Relaxed structures: PdSn with Bi on 6 of 12 Sn sites

The cell and atoms relaxed within their starting symmetry. The learned potential PET-MAD chose the sites of any additives.

The crystal (Bi2Pd4Sn2), relaxed in r2SCAN:
{"group": "Pmn2_1", "cell": {"a": 4.009, "b": 6.478, "c": 6.432}, "sites": [["Bi", "2a", 0, 0.9503, 0.4077], ["Pd", "2a", 0, 0.2876, 0.6869], ["Pd", "2a", 0, 0.7384, 0.8116], ["Sn", "2a", 0, 0.4385, 0.0938]]}
